Relaxed surfaces of GaIn3N2Ni8 (P21/m)

Miller indices refer to the conventional cell with roughly a = 7.7 Å, b = 7.5 Å, c = 6.2 Å, beta = 108.2°. A slab's termination, or an adsorbate's site, needn't be the most stable one. Unless it was free, the lattice is the bulk crystal's, which may come from another functional.

A (001) slab with O added as an adsorbate (4 Ga, 12 In, 8 N, 32 Ni and 1 O atoms), relaxed in RPBE with the first 36 atoms held:
57
Lattice="7.5711 0 0 0 7.8482 0 0 0 24.4443" pbc="T T F"
In 1.893 1.941 5.599
In 5.678 1.962 5.578
In 1.893 5.906 5.611
Ga 5.678 5.889 5.904
Ni 3.937 4.033 6.052
Ni 7.419 4.033 6.052
Ni 3.957 7.748 6.095
Ni 7.399 7.748 6.095
Ni 0.041 1.96 7.939
Ni 3.744 1.96 7.939
N 0.003 3.915 7.905
Ni 1.893 3.901 7.889
N 3.782 3.915 7.905
Ni 1.893 0.023 7.956
N 3.79 0.003 7.952
N 7.567 0.003 7.952
Ni 5.678 3.919 8.009
Ni 3.806 5.881 7.955
Ni 7.551 5.881 7.955
Ni 5.678 7.835 8.095
Ga 1.893 1.969 9.742
Ni 0.07 0.121 9.917
Ni 3.715 0.121 9.917
In 5.678 2.027 9.935
Ni 0.098 3.829 9.87
Ni 3.687 3.829 9.87
In 5.678 5.799 9.947
In 1.893 5.889 9.87
In 1.893 0.078 11.997
In 1.893 3.85 12.01
Ni 3.856 5.756 12.027
Ni 7.501 5.756 12.027
Ni 3.884 2.048 12.074
Ni 7.473 2.048 12.074
In 5.678 7.836 12.075
Ga 5.678 3.908 12.202
Ni 1.893 1.951 13.818
Ni 1.893 5.911 13.839
Ni 5.678 5.822 13.892
Ni 3.823 3.882 14.032
Ni 7.534 3.882 14.032
N 0.001 5.855 13.977
N 3.785 5.855 13.977
N 0.005 1.932 14.069
N 3.781 1.932 14.069
Ni 0.002 7.816 14.052
Ni 3.785 7.816 14.052
Ni 5.678 1.895 14.161
Ni 3.838 5.872 15.844
Ni 7.518 5.872 15.844
Ni 0.456 1.854 15.886
Ni 3.329 1.854 15.886
In 1.893 4.109 16.335
In 5.678 7.826 16.338
In 5.679 3.814 16.375
Ga 1.892 7.31 16.358
O 1.893 1.215 17.084

A (001) slab with O added as an adsorbate (4 Ga, 12 In, 8 N, 32 Ni and 1 O atoms), relaxed in RPBE with the first 36 atoms held:
57
Lattice="7.5711 0 0 0 7.8482 0 0 0 24.4443" pbc="T T F"
In 1.893 1.941 5.599
In 5.678 1.962 5.578
In 1.893 5.906 5.611
Ga 5.678 5.889 5.904
Ni 3.937 4.033 6.052
Ni 7.419 4.033 6.052
Ni 3.957 7.748 6.095
Ni 7.399 7.748 6.095
Ni 0.041 1.96 7.939
Ni 3.744 1.96 7.939
N 0.003 3.915 7.905
Ni 1.893 3.901 7.889
N 3.782 3.915 7.905
Ni 1.893 0.023 7.956
N 3.79 0.003 7.952
N 7.567 0.003 7.952
Ni 5.678 3.919 8.009
Ni 3.806 5.881 7.955
Ni 7.551 5.881 7.955
Ni 5.678 7.835 8.095
Ga 1.893 1.969 9.742
Ni 0.07 0.121 9.917
Ni 3.715 0.121 9.917
In 5.678 2.027 9.935
Ni 0.098 3.829 9.87
Ni 3.687 3.829 9.87
In 5.678 5.799 9.947
In 1.893 5.889 9.87
In 1.893 0.078 11.997
In 1.893 3.85 12.01
Ni 3.856 5.756 12.027
Ni 7.501 5.756 12.027
Ni 3.884 2.048 12.074
Ni 7.473 2.048 12.074
In 5.678 7.836 12.075
Ga 5.678 3.908 12.202
Ni 1.911 5.894 13.731
Ni 5.661 1.995 13.934
Ni 5.688 5.84 13.907
Ni 1.868 1.947 13.957
N 3.772 1.96 14.026
N 7.549 1.97 14.032
N 0.018 5.887 14.012
Ni 7.561 0.009 14.066
Ni 3.813 3.924 14.066
Ni 7.5 3.93 14.125
N 3.782 5.881 14.073
Ni 3.771 7.843 14.085
Ni 0.531 6.011 15.803
Ni 3.789 1.9 15.887
Ni 7.476 1.883 15.909
Ni 3.177 5.962 15.895
Ga 1.874 0.212 16.157
In 5.647 3.926 16.378
In 5.691 7.748 16.407
In 1.836 3.735 16.464
O 4.835 5.845 16.984

A (001) slab (4 Ga, 12 In, 8 N and 32 Ni atoms), relaxed in RPBE with the first 36 atoms held:
56
Lattice="7.5711 0 0 0 7.8482 0 0 0 24.4443" pbc="T T F"
In 1.893 1.941 5.599
In 5.678 1.962 5.578
In 1.893 5.906 5.611
Ga 5.678 5.889 5.904
Ni 3.937 4.033 6.052
Ni 7.419 4.033 6.052
Ni 3.957 7.748 6.095
Ni 7.399 7.748 6.095
Ni 0.041 1.96 7.939
Ni 3.744 1.96 7.939
N 0.003 3.915 7.905
Ni 1.893 3.901 7.889
N 3.782 3.915 7.905
Ni 1.893 0.023 7.956
N 3.79 0.003 7.952
N 7.567 0.003 7.952
Ni 5.678 3.919 8.009
Ni 3.806 5.881 7.955
Ni 7.551 5.881 7.955
Ni 5.678 7.835 8.095
Ga 1.893 1.969 9.742
Ni 0.07 0.121 9.917
Ni 3.715 0.121 9.917
In 5.678 2.027 9.935
Ni 0.098 3.829 9.87
Ni 3.687 3.829 9.87
In 5.678 5.799 9.947
In 1.893 5.889 9.87
In 1.893 0.078 11.997
In 1.893 3.85 12.01
Ni 3.856 5.756 12.027
Ni 7.501 5.756 12.027
Ni 3.884 2.048 12.074
Ni 7.473 2.048 12.074
In 5.678 7.836 12.075
Ga 5.678 3.908 12.202
Ni 1.893 5.893 13.843
Ni 1.893 1.955 13.932
N 3.79 1.962 14.041
Ni 5.678 1.983 14.043
N 7.567 1.962 14.041
Ni 3.824 3.917 14.006
Ni 7.533 3.917 14.006
Ni 5.678 5.848 13.979
N 0.004 5.874 13.995
N 3.782 5.874 13.995
Ni 0.019 7.844 13.985
Ni 3.767 7.844 13.985
Ni 0.172 5.98 15.85
Ni 3.613 5.981 15.85
Ni 0.147 1.842 15.893
Ni 3.638 1.841 15.893
Ga 1.892 7.838 16.05
In 5.678 7.818 16.342
In 1.893 3.915 16.371
In 5.679 3.937 16.362

A (001) slab with CO added as an adsorbate (1 C, 4 Ga, 12 In, 8 N, 32 Ni and 1 O atoms), relaxed in RPBE with the first 36 atoms held:
58
Lattice="7.5711 0 0 0 7.8482 0 0 0 24.4443" pbc="T T F"
In 1.893 1.941 5.599
In 5.678 1.962 5.578
In 1.893 5.906 5.611
Ga 5.678 5.889 5.904
Ni 3.937 4.033 6.052
Ni 7.419 4.033 6.052
Ni 3.957 7.748 6.095
Ni 7.399 7.748 6.095
Ni 0.041 1.96 7.939
Ni 3.744 1.96 7.939
N 0.003 3.915 7.905
Ni 1.893 3.901 7.889
N 3.782 3.915 7.905
Ni 1.893 0.023 7.956
N 3.79 0.003 7.952
N 7.567 0.003 7.952
Ni 5.678 3.919 8.009
Ni 3.806 5.881 7.955
Ni 7.551 5.881 7.955
Ni 5.678 7.835 8.095
Ga 1.893 1.969 9.742
Ni 0.07 0.121 9.917
Ni 3.715 0.121 9.917
In 5.678 2.027 9.935
Ni 0.098 3.829 9.87
Ni 3.687 3.829 9.87
In 5.678 5.799 9.947
In 1.893 5.889 9.87
In 1.893 0.078 11.997
In 1.893 3.85 12.01
Ni 3.856 5.756 12.027
Ni 7.501 5.756 12.027
Ni 3.884 2.048 12.074
Ni 7.473 2.048 12.074
In 5.678 7.836 12.075
Ga 5.678 3.908 12.202
Ni 1.899 5.894 13.804
Ni 7.54 3.913 13.946
Ni 5.675 5.853 13.932
Ni 0.026 7.847 13.925
Ni 1.902 1.951 14.023
N 7.562 1.962 14.018
N 0.006 5.874 13.971
N 3.782 5.876 13.977
Ni 3.771 0.01 14.106
N 3.793 1.964 14.087
Ni 5.673 1.972 14.084
Ni 3.821 3.912 14.087
Ni 3.593 5.931 15.837
Ni 0.187 6.005 15.827
Ni 0.069 1.814 15.87
Ni 3.718 1.899 16.032
Ga 1.875 7.82 15.951
In 1.809 3.938 16.28
In 5.76 4.026 16.302
In 5.717 7.722 16.284
C 3.714 1.865 17.803
O 3.699 1.836 18.965
